Relaxed crystal structures

Li3NiFe2O6 (P-1), relaxed in r2SCAN+U:
{"group": "P-1", "cell": {"a": 2.952, "b": 5.868, "c": 6.52, "alpha": 103.19, "beta": 102.81, "gamma": 91.44}, "sites": [["Li", "1a", 0, 0, 0], ["Li", "2i", 0.3323, 0.6708, 0.6815], ["Ni", "1c", 0, 0.5, 0], ["Fe", "2i", 0.3414, 0.1694, 0.6709], ["O", "2i", 0.1444, 0.5895, 0.3122], ["O", "2i", 0.1735, 0.0741, 0.3421], ["O", "2i", 0.4641, 0.736, 0.0068]]}

LiNi2O4 (P4122), relaxed in r2SCAN+U:
{"group": "P4_122", "cell": {"a": 5.764, "c": 7.782}, "sites": [["Li", "4c", 0.2494, 0.2494, 0.375], ["Ni", "4a", 0, 0.2585, 0], ["Ni", "4b", 0.5, 0.257, 0], ["O", "8d", 0.034, 0.2638, 0.7621], ["O", "8d", 0.2637, 0.4779, 0.9873]]}

Li2Ni2TeO6 (C2/m), relaxed in r2SCAN+U:
{"group": "C2/m", "cell": {"a": 5.239, "b": 8.863, "c": 5.182, "beta": 110.48}, "sites": [["Te", "2a", 0, 0, 0], ["Ni", "4g", 0, 0.3362, 0], ["Li", "4h", 0, 0.1804, 0.5], ["O", "4i", 0.7715, 0, 0.2204], ["O", "8j", 0.2255, 0.1608, 0.2217]]}

LiNiTaO4 (Imma), relaxed in r2SCAN+U:
{"group": "Imma", "cell": {"a": 5.944, "b": 6.123, "c": 8.554}, "sites": [["Li", "4e", 0, 0.25, 0.1407], ["Ta", "4b", 0, 0, 0.5], ["Ni", "4d", 0.25, 0.25, 0.75], ["O", "8h", 0, 0.981, 0.2721], ["O", "8i", 0.2779, 0.25, 0.0015]]}

Li2NiGeO4 (Pmn21), relaxed in r2SCAN+U:
{"group": "Pmn2_1", "cell": {"a": 6.445, "b": 5.378, "c": 4.91}, "sites": [["Li", "4b", 0.2504, 0.3291, 0.99], ["Ni", "2a", 0.5, 0.812, 0.9853], ["Ge", "2a", 0, 0.8352, -0.0002], ["O", "4b", 0.2246, 0.6795, 0.8891], ["O", "2a", 0, 0.1469, 0.8883], ["O", "2a", 0.5, 0.1626, 0.8592]]}

Li2Ni2TeO6 (Cm), relaxed in r2SCAN+U:
{"group": "Cm", "cell": {"a": 5.255, "b": 8.959, "c": 5.148, "beta": 90.26}, "sites": [["Te", "2a", 0, 0, 0], ["Ni", "4b", 0.9926, 0.3354, 1.0008], ["Li", "4b", 0.3097, 0.3245, 0.5593], ["O", "2a", 0.3102, 0, 0.1906], ["O", "2a", 0.6962, 0, 0.7817], ["O", "4b", 0.8383, 0.1567, 0.1988], ["O", "4b", 0.1392, 0.1622, 0.7854]]}

Li2Ni2TeO6 (Cm), relaxed in HSE06:
{"group": "Cm", "cell": {"a": 5.25, "b": 8.944, "c": 5.154, "beta": 89.55}, "sites": [["Te", "2a", 0, 0, 0], ["Ni", "4b", 0.9929, 0.3352, 0.002], ["Li", "4b", 0.3162, 0.3257, 0.5597], ["O", "2a", 0.3071, 0, 0.1878], ["O", "2a", 0.7003, 0, 0.7843], ["O", "4b", 0.8371, 0.156, 0.1984], ["O", "4b", 0.1405, 0.1619, 0.7877]]}

Li2Ni2TeO6 (C2), relaxed in r2SCAN+U:
{"group": "C2", "cell": {"a": 5.158, "b": 9.015, "c": 5.153, "beta": 108.79}, "sites": [["Li", "2a", 0, 0, 0], ["Li", "2a", 0, 0.3346, 0], ["Ni", "2b", 0, 0.162, 0.5], ["Ni", "2b", 0, 0.4975, 0.5], ["Te", "2b", 0, 0.8258, 0.5], ["O", "4c", 0.2232, 0.9795, 0.7271], ["O", "4c", 0.2353, 0.6722, 0.7164], ["O", "4c", 0.2457, 0.834, 0.2833]]}

LiNiIrO4 (Imma), relaxed in r2SCAN+U:
{"group": "Imma", "cell": {"a": 5.86, "b": 6.16, "c": 8.387}, "sites": [["Li", "4e", 0, 0.25, 0.1361], ["Ir", "4b", 0, 0, 0.5], ["Ni", "4d", 0.25, 0.25, 0.75], ["O", "8h", 0, 0.9732, 0.2721], ["O", "8i", 0.2797, 0.25, 1.0013]]}

LiNiOsO4 (Imma), relaxed in r2SCAN+U:
{"group": "Imma", "cell": {"a": 5.869, "b": 6.012, "c": 8.639}, "sites": [["Li", "4e", 0, 0.25, 0.1445], ["Os", "4b", 0, 0, 0.5], ["Ni", "4d", 0.25, 0.25, 0.75], ["O", "8h", 0, 0.9792, 0.2759], ["O", "8i", 0.2761, 0.25, -0.0014]]}

LiNiPtO4 (Imma), relaxed in r2SCAN+U:
{"group": "Imma", "cell": {"a": 5.668, "b": 6.096, "c": 8.559}, "sites": [["Li", "4e", 0, 0.25, 0.1373], ["Pt", "4b", 0, 0, 0.5], ["Ni", "4d", 0.25, 0.25, 0.75], ["O", "8h", 0, 0.9618, 0.2681], ["O", "8i", 0.2672, 0.25, -0.0045]]}
